Relaxed structures from a DFT study of interstitial Cl in amorphous In-Ga-Zn oxide (In:Ga:Zn = 2:3:1)

They can include metastable forms and reference structures, such as a clean host or a free molecule. Learned potentials proposed many of the starting structures, and made any amorphous part.

A periodic cell (ClGa36In24O102Zn12, charge -1), relaxed in r2SCAN:
175
Lattice="12.9229 0 0 0 12.9229 0 0 0 12.9229" pbc="T T T"
O 3.551 2.224 0.028
O 7.358 8.472 0.13
Zn 12.498 3.52 0.217
Ga 2.783 3.914 0.196
O 1.147 4.652 0.45
Zn 5.875 4.583 0.491
O 2.196 7.557 0.536
O 8.633 2.744 0.601
Ga 9.395 4.422 0.621
O 7.842 5.526 0.722
Zn 1.275 11.372 0.723
Zn 4.053 6.706 0.937
Zn 10.515 11.668 0.906
Ga 12.143 8.877 0.991
O 6.312 1.179 1.083
O 5.698 10.907 1.131
O 1.061 0.348 1.209
O 10.495 9.715 1.156
O 3.722 12.595 1.209
O 3.936 4.849 1.34
Ga 7.082 12.277 1.305
Ga 2.704 1.156 1.365
O 11.58 2.271 1.439
Ga 2.985 9.089 1.38
O 8.883 12.835 1.59
O 12.168 7.23 1.788
Ga 7.394 2.43 1.895
In 1.041 6.176 1.854
O 4.569 8.232 1.902
In 6.514 9.103 1.934
O 0.209 10.167 1.899
Ga 12.523 0.875 2.149
O 6.298 3.885 2.255
O 2.573 2.656 2.439
O 9.699 4.693 2.403
O 8.182 10.172 2.632
O 11.439 12.346 2.614
Zn 7.601 5.47 2.704
O 2.85 10.336 2.707
O 12.783 4.538 2.792
Ga 9.745 9.292 2.825
Zn 11.142 3.259 3.044
In 4.527 11.584 2.969
In 4.216 3.776 3.185
O 6.928 7.32 3.197
O 6.551 12.363 3.153
In 11.133 6.093 3.252
O 2.168 7.09 3.321
O 9.663 7.551 3.414
In 9.595 0.191 3.524
O 0.367 1.712 3.623
O 8 1.951 3.589
Ga 12.454 10.705 3.644
Ga 1.074 3.42 3.664
O 5.682 9.916 3.948
Zn 2.304 9.358 4.226
O 10.754 10.109 4.17
O 4.257 0.334 4.286
O 4.753 5.759 4.338
O 2.499 4.348 4.399
In 5.301 7.91 4.412
Zn 7.427 10.772 4.376
In 6.301 0.983 4.51
O 10.574 1.761 4.482
O 5.412 2.96 4.729
O 10.589 4.45 4.701
O 7.641 5.055 4.712
Ga 2.923 6.187 4.719
O 0.471 9.393 4.703
O 12.88 12.075 4.843
O 12.406 6.271 4.87
In 8.219 7.223 4.928
In 8.978 3.248 4.963
O 8.406 12.416 5.099
O 3.509 8.215 5.328
Ga 5.941 4.617 5.384
In 12.511 1.254 5.483
O 0.164 3.437 5.603
O 8.415 9.297 5.553
O 2.774 10.757 5.825
Ga 11.816 4.854 6.034
In 0.429 7.667 5.961
In 3.602 0.989 6.084
Ga 1.215 11.622 6.102
In 10.436 9.508 6.228
O 6.519 7.637 6.292
O 2.149 6.195 6.395
O 1.534 0.557 6.452
O 6.065 0.672 6.58
Cl 9.941 6.682 6.592
O 7.976 3.091 6.777
O 3.339 2.863 6.858
In 1.688 4.153 6.859
Ga 3.364 9.299 6.88
Ga 8.565 12.147 6.907
O 5.365 5.022 7.033
O 7.044 11.013 7.129
O 12.01 8.634 7.213
Ga 7.416 9.148 7.272
O 10.14 11.292 7.314
O 11.726 1.117 7.419
O 10.74 3.854 7.435
O 12.801 5.686 7.423
O 1.727 8.579 7.517
O 0.196 11.169 7.604
Ga 5.446 11.875 7.722
Ga 7.048 1.711 7.787
Ga 8.961 4.227 7.932
Ga 5.935 6.55 7.936
O 4.619 10.179 7.933
O 3.815 12.89 7.944
O 8.596 0.699 8.06
O 4.142 7.539 8.098
O 9.098 9.036 8.175
O 7.844 5.678 8.289
Ga 2.404 6.826 8.29
Zn 1.921 1.135 8.38
O 0.834 2.79 8.377
Ga 12.117 12.51 8.37
Ga 11.907 2.776 8.466
In 4.379 3.705 8.48
Ga 0.208 9.485 8.481
O 2.586 4.94 8.737
O 6.693 8.122 8.862
O 6.192 2.761 8.982
Ga 12.421 6.068 9.172
Ga 9.869 10.587 9.162
O 6.068 12.839 9.196
In 8.795 7.279 9.414
O 0.664 0.069 9.536
Ga 9.662 0.891 9.634
O 5.352 5.41 9.617
In 4.85 8.953 9.64
O 11.553 9.778 9.613
O 10.764 12.308 9.611
O 3.299 2.096 9.651
O 9.007 3.609 9.677
O 0.999 7.086 9.651
Ga 4.304 0.503 9.823
O 12.371 4.374 9.894
O 10.921 6.888 9.853
O 1.455 9.831 9.897
O 8.258 11.149 9.946
O 11.137 1.985 10.011
In 1.536 3.617 10.258
In 7.089 4.245 10.267
Ga 1.549 11.567 10.468
Zn 10.623 3.913 10.713
O 3.291 12.073 10.657
Ga 7.182 12.607 10.724
O 3.574 7.676 10.785
O 8.395 1.078 10.924
Ga 11.175 8.462 10.85
Ga 4.241 5.971 10.964
O 7.969 6.074 10.961
O 9.352 8.714 11.013
O 5.635 10.155 11.106
In 12.493 0.685 11.442
O 3.058 4.645 11.419
In 1.665 8.347 11.425
O 5.394 0.368 11.499
In 7.729 9.923 11.607
O 0.619 2.458 11.774
O 6.054 3.406 11.927
O 0.492 11.781 11.921
O 12.522 8.506 12.123
O 5.413 6.294 12.433
Ga 7.272 6.799 12.439
In 4.414 11.414 12.381
O 7.601 11.841 12.437
O 10.863 0.095 12.532
Ga 5.34 1.841 12.55
O 10.843 4.463 12.492
Zn 9.264 1.08 12.761
O 2.694 10.097 12.76

A periodic cell (ClGa36In24O102Zn12, charge -1), relaxed in HSE06:
175
Lattice="12.9229 0 0 0 12.9229 0 0 0 12.9229" pbc="T T T"
O 3.553 2.233 0.045
O 7.338 8.466 0.128
Zn 12.505 3.525 0.206
Ga 2.793 3.923 0.181
O 1.161 4.645 0.472
Zn 5.88 4.578 0.477
O 2.185 7.57 0.522
O 8.648 2.74 0.622
Ga 9.404 4.418 0.634
O 7.856 5.528 0.714
Zn 1.282 11.377 0.739
Zn 4.041 6.706 0.926
Zn 10.529 11.685 0.922
Ga 12.143 8.876 0.995
O 6.323 1.187 1.078
O 5.704 10.913 1.131
O 10.502 9.72 1.166
O 3.744 12.607 1.211
O 1.082 0.346 1.254
O 3.943 4.844 1.331
Ga 7.078 12.284 1.304
Ga 2.719 1.159 1.385
O 11.621 2.278 1.448
Ga 2.991 9.092 1.372
O 8.878 12.833 1.599
In 1.035 6.18 1.849
O 12.17 7.229 1.795
Ga 7.395 2.435 1.898
O 4.573 8.239 1.866
In 6.505 9.102 1.93
O 0.197 10.172 1.905
Ga 12.536 0.878 2.172
O 6.303 3.892 2.244
O 9.723 4.699 2.406
O 2.597 2.641 2.476
O 8.175 10.149 2.629
O 11.43 12.368 2.63
Zn 7.592 5.487 2.693
O 2.866 10.334 2.703
O 12.805 4.55 2.815
Ga 9.744 9.284 2.822
Zn 11.17 3.271 3.047
In 4.535 11.588 2.957
In 4.215 3.796 3.181
O 6.914 7.33 3.208
O 6.541 12.378 3.152
In 11.136 6.103 3.265
O 2.2 7.058 3.283
O 9.654 7.543 3.405
In 9.59 0.212 3.522
O 0.369 1.725 3.645
O 7.989 1.96 3.598
Ga 1.094 3.424 3.667
Ga 12.459 10.685 3.66
O 5.674 9.913 3.935
Zn 2.322 9.398 4.248
O 10.763 10.08 4.169
O 4.261 0.31 4.312
O 4.751 5.772 4.342
O 2.511 4.347 4.411
In 5.303 7.92 4.428
Zn 7.425 10.771 4.359
In 6.283 0.995 4.503
O 10.573 1.772 4.472
O 5.415 2.976 4.704
O 10.595 4.46 4.712
O 7.639 5.063 4.701
Ga 2.916 6.193 4.714
O 0.482 9.367 4.69
O 12.888 12.067 4.847
In 8.982 3.271 4.939
O 12.401 6.286 4.877
In 8.216 7.224 4.922
O 8.428 12.392 5.081
O 3.509 8.214 5.331
Ga 5.937 4.63 5.368
In 12.51 1.257 5.483
O 0.17 3.446 5.622
O 8.406 9.285 5.555
O 2.75 10.735 5.859
Ga 11.827 4.865 6.039
In 0.41 7.675 5.975
In 3.596 0.975 6.088
Ga 1.208 11.627 6.119
In 10.412 9.511 6.22
O 6.515 7.635 6.285
O 2.138 6.192 6.387
O 1.537 0.554 6.462
O 6.111 0.685 6.566
Cl 9.939 6.701 6.57
O 8.025 3.109 6.765
In 1.705 4.148 6.848
O 3.341 2.847 6.855
Ga 3.348 9.27 6.904
Ga 8.533 12.146 6.893
O 5.383 5.012 7.029
O 7.023 10.999 7.12
O 11.997 8.671 7.196
Ga 7.411 9.133 7.27
O 10.09 11.272 7.306
O 11.743 1.127 7.412
O 12.797 5.72 7.428
O 10.755 3.883 7.452
O 1.702 8.566 7.535
O 0.185 11.185 7.617
Ga 7.079 1.748 7.744
Ga 5.441 11.846 7.741
Ga 8.976 4.25 7.934
Ga 5.931 6.543 7.93
O 3.843 12.881 7.922
O 4.595 10.162 7.956
O 8.588 0.694 8.053
O 4.122 7.53 8.099
O 9.073 9.019 8.188
O 7.861 5.7 8.274
Ga 2.388 6.809 8.284
Zn 1.923 1.149 8.388
O 0.836 2.802 8.379
Ga 12.134 12.538 8.386
Ga 11.911 2.787 8.461
In 4.386 3.691 8.464
Ga 0.18 9.503 8.484
O 2.593 4.922 8.718
O 6.67 8.111 8.851
O 6.205 2.765 8.952
Ga 9.858 10.587 9.142
Ga 12.416 6.073 9.178
O 6.052 12.792 9.219
In 8.785 7.277 9.423
O 0.67 0.074 9.549
Ga 9.66 0.881 9.621
O 3.318 2.08 9.636
O 5.344 5.392 9.608
In 4.852 8.94 9.647
O 11.521 9.767 9.615
O 10.76 12.306 9.583
O 8.995 3.629 9.674
O 1.013 7.052 9.673
Ga 4.309 0.484 9.822
O 12.373 4.378 9.89
O 10.916 6.891 9.855
O 1.409 9.83 9.918
O 11.13 1.983 9.99
O 8.268 11.135 9.964
In 1.529 3.631 10.244
In 7.079 4.237 10.261
Ga 1.55 11.565 10.485
O 3.296 12.055 10.649
Zn 10.622 3.912 10.704
Ga 7.185 12.594 10.724
O 3.576 7.675 10.787
O 8.402 1.058 10.915
O 7.932 6.073 10.946
Ga 11.153 8.459 10.861
Ga 4.241 5.967 10.953
O 9.33 8.681 11.038
O 5.634 10.132 11.114
In 12.499 0.698 11.449
O 3.045 4.649 11.405
In 1.654 8.329 11.415
O 5.385 0.363 11.504
In 7.724 9.917 11.616
O 0.616 2.468 11.749
O 6.06 3.391 11.92
O 0.511 11.82 11.937
O 12.509 8.506 12.124
O 5.408 6.281 12.425
Ga 7.268 6.794 12.436
In 4.421 11.407 12.379
O 7.593 11.833 12.437
O 10.873 0.106 12.529
O 10.836 4.449 12.488
Ga 5.335 1.833 12.551
Zn 9.256 1.071 12.755
O 2.701 10.112 12.767

A periodic cell (Ga36In24O102Zn12), relaxed in r2SCAN:
174
Lattice="12.9229 0 0 0 12.9229 0 0 0 12.9229" pbc="T T T"
O 3.538 2.252 0.088
Zn 12.547 3.483 0.057
O 7.342 8.417 0.087
Ga 2.79 3.95 0.184
O 1.144 4.612 0.532
Zn 5.847 4.563 0.481
O 2.172 7.545 0.549
O 8.672 2.717 0.626
Zn 1.252 11.301 0.724
Ga 9.479 4.364 0.759
O 8.038 5.572 0.787
Zn 4.113 6.755 0.825
Zn 10.414 11.58 0.944
Ga 12.084 8.838 1.038
O 6.316 1.195 1.087
O 5.734 10.917 1.14
O 11.713 2.128 1.232
O 3.849 12.648 1.186
O 3.912 4.908 1.335
Ga 2.966 9.107 1.345
O 10.428 9.624 1.261
Ga 7.07 12.306 1.304
O 1.184 0.207 1.38
Ga 2.755 1.143 1.44
O 8.872 12.831 1.606
O 12.134 7.189 1.835
O 4.542 8.29 1.783
Ga 7.382 2.461 1.88
In 1.04 6.199 1.881
In 6.506 9.088 1.896
O 0.172 10.131 1.928
Ga 12.573 0.776 2.115
O 6.304 3.938 2.228
O 2.583 2.619 2.545
O 9.851 4.423 2.607
O 11.397 12.332 2.611
Zn 7.437 5.697 2.681
O 8.176 10.12 2.691
O 2.823 10.372 2.665
Zn 11.334 3.089 2.844
O 12.735 4.554 2.874
Ga 9.656 9.119 2.946
In 4.531 11.581 2.962
O 6.84 7.422 3.124
In 4.191 3.844 3.176
O 6.552 12.425 3.172
In 11.127 6.058 3.317
O 2.021 7.219 3.434
In 9.591 0.301 3.514
O 9.545 7.361 3.52
O 0.253 1.774 3.591
O 7.971 1.967 3.58
Ga 12.384 10.749 3.61
Ga 1.089 3.441 3.682
O 5.666 9.992 4.011
O 4.214 0.369 4.236
Zn 2.356 9.329 4.168
O 10.82 9.915 4.178
O 2.477 4.467 4.347
Zn 7.378 10.9 4.296
O 10.582 1.976 4.398
O 4.752 5.821 4.36
In 6.213 1.076 4.48
O 7.552 5.101 4.618
In 5.492 7.975 4.557
O 5.386 3.022 4.706
In 9.007 3.443 4.721
Ga 2.959 6.298 4.723
O 12.746 12.128 4.835
O 0.57 9.63 4.863
O 12.344 6.349 4.956
O 8.631 12.24 5.055
O 10.138 5.113 5.281
O 3.586 8.263 5.336
Ga 5.906 4.665 5.363
In 12.505 1.287 5.503
In 8.614 6.773 5.466
O 0.129 3.504 5.569
O 8.644 8.867 5.713
O 2.817 10.872 5.824
In 0.498 7.735 5.924
In 3.448 0.866 6.029
Ga 1.093 11.449 5.996
Ga 11.827 4.934 6.133
In 10.542 9.54 6.26
O 2.172 6.218 6.396
O 6.527 7.576 6.374
O 1.443 0.469 6.466
O 6.323 0.593 6.516
O 8.114 3.153 6.662
O 3.332 2.818 6.767
In 1.705 4.154 6.837
Ga 3.357 9.404 6.851
Ga 8.595 12.134 6.881
O 7.133 10.909 7.049
O 5.518 4.997 7.081
O 11.997 8.492 7.247
Ga 7.52 9.045 7.306
O 11.723 1.093 7.431
O 10.922 3.804 7.449
O 10.17 11.279 7.36
O 12.87 5.705 7.484
O 1.749 8.613 7.503
Ga 7.211 1.794 7.634
O 8.715 6.06 7.595
O 0.129 11.068 7.56
Ga 5.55 11.832 7.664
Ga 9.163 4.277 7.759
Ga 5.739 6.637 7.92
O 4.68 10.145 7.918
O 3.936 12.878 7.853
O 8.666 0.69 8.033
O 4.098 7.532 8.17
Ga 2.374 6.809 8.273
O 9.159 9.009 8.278
Ga 12.126 12.456 8.326
Zn 1.914 1.076 8.373
O 0.877 2.76 8.355
In 4.414 3.625 8.404
Ga 11.966 2.717 8.521
Ga 0.2 9.425 8.51
O 2.64 4.903 8.699
O 6.252 2.692 8.889
O 6.716 8.01 8.9
Ga 12.477 6.033 9.236
Ga 9.912 10.57 9.195
O 6.089 12.699 9.209
In 8.897 7.232 9.417
O 0.666 0.013 9.502
O 9.013 3.795 9.538
Ga 9.678 0.841 9.627
O 3.345 2.041 9.593
O 5.416 5.333 9.587
O 10.825 12.299 9.638
O 1.052 7.08 9.67
In 4.883 8.971 9.675
O 11.572 9.733 9.654
Ga 4.355 0.434 9.761
O 10.987 6.835 9.94
O 1.452 9.807 9.913
O 11.092 2.006 10.042
O 12.429 4.339 9.957
O 8.322 11.137 9.986
In 1.613 3.555 10.228
In 7.091 4.066 10.303
Ga 1.561 11.55 10.477
O 3.319 12.028 10.604
Zn 10.597 3.987 10.696
Ga 7.201 12.591 10.724
O 8.389 1.109 10.889
Ga 4.314 5.94 10.929
O 7.964 5.976 10.855
O 3.657 7.664 10.867
Ga 11.194 8.432 10.914
O 9.369 8.618 11.098
O 5.678 10.165 11.124
In 12.419 0.635 11.415
O 3.077 4.652 11.408
In 1.693 8.33 11.438
O 5.398 0.362 11.476
In 7.774 9.907 11.634
O 0.668 2.373 11.707
O 0.526 11.817 11.938
O 6.051 3.344 11.951
O 12.538 8.499 12.178
O 5.515 6.22 12.406
Ga 7.402 6.735 12.398
In 4.432 11.413 12.369
O 7.626 11.854 12.443
O 10.85 4.431 12.521
O 10.804 12.88 12.505
Ga 5.293 1.79 12.572
O 2.685 10.103 12.723
Zn 9.263 1.033 12.751
